Relaxed surfaces of CeNa2O3 (C2/m)

Miller indices refer to the conventional cell with roughly a = 5.9 Å, b = 10.3 Å, c = 5.9 Å, beta = 109.8°. A slab's termination, or an adsorbate's site, needn't be the most stable one. Unless it was free, the lattice is the bulk crystal's, which may come from another functional.

A (131) slab (10 Ce, 20 Na and 30 O atoms), relaxed in r2SCAN:
60
Lattice="7.599 0 0 2.8993 9.2927 0 0 0 25.5922" pbc="T T F"
O 3.14 4.572 7.88
O 4.226 8.75 7.927
Na 6.728 0.523 8.022
Na 1.923 1.922 8.046
O 7.178 2.932 7.965
Ce 5.197 3.605 7.957
O 5.661 5.819 7.98
Ce 3.61 6.774 7.961
Na 6.594 8.206 7.967
O 4.377 1.497 8.147
Na 8.153 5.098 8.094
O 9.018 7.357 8.171
O 5.034 3.422 10.153
O 3.395 6.75 10.188
Na 7.397 2.767 10.339
Na 2.787 4.35 10.342
O 6.401 0.37 10.436
Ce 4.333 1.262 10.361
Na 5.725 5.903 10.449
Ce 8.816 7.457 10.395
O 6.74 8.346 10.352
Na 4.229 8.975 10.406
O 2.162 1.921 10.531
O 8.099 5.313 10.561
O 4.139 1.332 12.636
O 8.737 7.228 12.636
Na 3.507 6.596 12.726
Ce 1.967 1.993 12.797
O 7.496 2.889 12.764
Na 4.995 3.54 12.796
O 2.495 4.191 12.828
Ce 8.024 5.087 12.796
Na 6.445 8.186 12.796
Na 6.483 0.484 12.866
O 5.852 5.748 12.957
O 4.153 9.145 12.956
O 1.891 1.767 15.031
Na 4.266 1.177 15.144
O 7.829 5.159 15.062
Na 7.204 2.73 15.25
Ce 5.658 5.819 15.231
O 3.59 6.71 15.156
Na 8.661 7.398 15.186
O 6.15 8.027 15.24
Ce 4.074 8.916 15.198
Na 2.594 4.314 15.253
O 6.595 0.33 15.405
O 4.956 3.658 15.439
O 5.614 5.583 17.445
O 3.872 9.015 17.421
Na 1.838 1.983 17.498
Na 8.068 5.158 17.546
Ce 6.381 0.306 17.631
O 4.329 1.261 17.612
Ce 4.793 3.475 17.635
O 2.812 4.148 17.627
Na 3.262 6.557 17.57
Na 6.296 8.167 17.625
O 6.85 2.509 17.712
O 8.664 7.623 17.666

A (10-1) slab (10 Ce, 20 Na and 30 O atoms), relaxed in r2SCAN:
60
Lattice="6.7604 0 0 0 10.3814 0 0 0 25.6764" pbc="T T F"
O 5.399 0 7.898
O 1.497 0 8.029
Ce 0.064 1.776 7.98
O 1.495 3.266 7.952
Na 3.097 5.191 7.987
Na 6.721 5.191 8.022
O 1.495 7.115 7.952
Ce 0.064 8.605 7.98
Na 3.341 1.661 8.102
Na 3.341 8.721 8.102
O 5.138 3.262 8.186
O 5.138 7.119 8.186
O 6.595 1.855 10.183
O 6.595 8.526 10.183
O 3.507 5.191 10.346
Na 1.586 0 10.417
Na 5.018 0 10.39
Na 1.59 3.549 10.421
Ce 4.981 3.451 10.396
Na 1.59 6.833 10.421
Ce 4.981 6.931 10.396
O 6.443 5.191 10.467
O 3.382 1.87 10.592
O 3.382 8.512 10.592
O 4.824 3.301 12.651
O 4.824 7.081 12.651
O 1.737 0 12.789
Na 6.597 1.629 12.838
Ce 3.217 1.733 12.838
Na 3.217 5.191 12.838
Na 6.597 5.191 12.838
Ce 3.217 8.648 12.838
Na 6.597 8.752 12.838
O 4.697 0 12.888
O 1.609 3.301 13.025
O 1.609 7.081 13.025
O 3.051 1.87 15.085
O 3.051 8.512 15.085
O 6.751 5.191 15.209
Na 1.415 0 15.286
Na 4.848 0 15.259
Ce 1.452 3.451 15.281
Na 4.844 3.549 15.256
O 2.926 5.191 15.33
Na 4.844 6.833 15.256
Ce 1.452 6.931 15.281
O 6.599 1.855 15.493
O 6.599 8.526 15.493
O 1.295 3.262 17.491
O 1.295 7.119 17.491
O 4.936 0 17.647
Na 3.092 1.661 17.574
Na 3.092 8.721 17.574
Ce 6.37 1.776 17.696
O 4.939 3.266 17.724
Na 3.336 5.191 17.69
Na 6.473 5.191 17.654
O 4.939 7.115 17.724
Ce 6.37 8.605 17.696
O 1.035 0 17.778

A (021) slab (12 Ce, 24 Na and 36 O atoms), relaxed in r2SCAN:
72
Lattice="7.599 0 0 -1.5387 11.9381 0 0 0 26.8701" pbc="T T F"
Na 3.371 0.716 7.914
O 1.199 1.395 8.353
O 0.203 7.353 8.451
Na 6.44 2.175 8.725
Na 5.573 8.117 8.678
O 4.074 2.672 8.771
O 3.295 8.752 8.844
Ce 1.289 9.142 9.008
Ce 2.038 3.288 9.105
O -0.088 4.063 9.445
O -0.868 10.056 9.411
Na 4.889 4.597 9.845
O 1.721 11.276 9.751
Na 4.127 10.583 9.871
O 2.458 5.206 10.052
Ce 1.137 0.098 10.193
Ce 0.343 6.096 10.218
O 6.577 0.678 10.672
O 5.772 6.616 10.714
Na 3.425 7.388 10.822
Na 4.22 1.527 10.895
O 1.881 2.136 10.98
O 1.122 8.138 10.965
Na -0.335 2.987 11.611
Na -1.126 8.942 11.553
O 4.913 3.779 12.118
O 4.155 9.8 12.107
Na 1.783 10.349 12.212
Na 2.53 4.435 12.303
O 0.194 5.281 12.395
O -0.539 11.237 12.352
Ce 5.655 5.815 12.835
Ce 4.906 11.797 12.819
O 4.34 0.668 13.13
O 3.568 6.63 13.154
Na 1.834 1.264 13.435
Na 1.065 7.233 13.435
O 6.928 1.86 13.74
O 6.161 7.836 13.716
Ce 4.074 8.651 14.035
Ce 4.823 2.669 14.051
O 2.669 3.229 14.518
O 1.936 9.184 14.475
Na -0.4 10.031 14.568
Na 0.347 4.116 14.658
O 5.574 4.665 14.764
O 4.816 10.687 14.752
Na 3.255 5.523 15.317
Na 2.465 11.478 15.259
O 1.787 0.391 15.89
O 1.008 6.328 15.905
Na 7.047 1 15.975
Na 6.304 7.077 16.048
O 4.691 1.85 16.198
O 3.957 7.849 16.156
Ce 2.532 2.429 16.677
Ce 1.787 8.37 16.652
O -0.328 9.259 16.818
Na 5.602 3.883 16.999
Na 4.84 9.869 17.025
O 0.409 3.189 17.119
O 2.218 10.403 17.425
O 2.998 4.409 17.459
Ce 0.091 11.177 17.765
Ce 0.841 5.324 17.862
O 6.434 5.714 18.026
Na 4.828 0.353 18.145
O 5.655 11.794 18.099
Na 4.156 6.349 18.192
O 1.927 7.113 18.419
O 2.47 1.132 18.517
Na 0.297 1.811 18.956
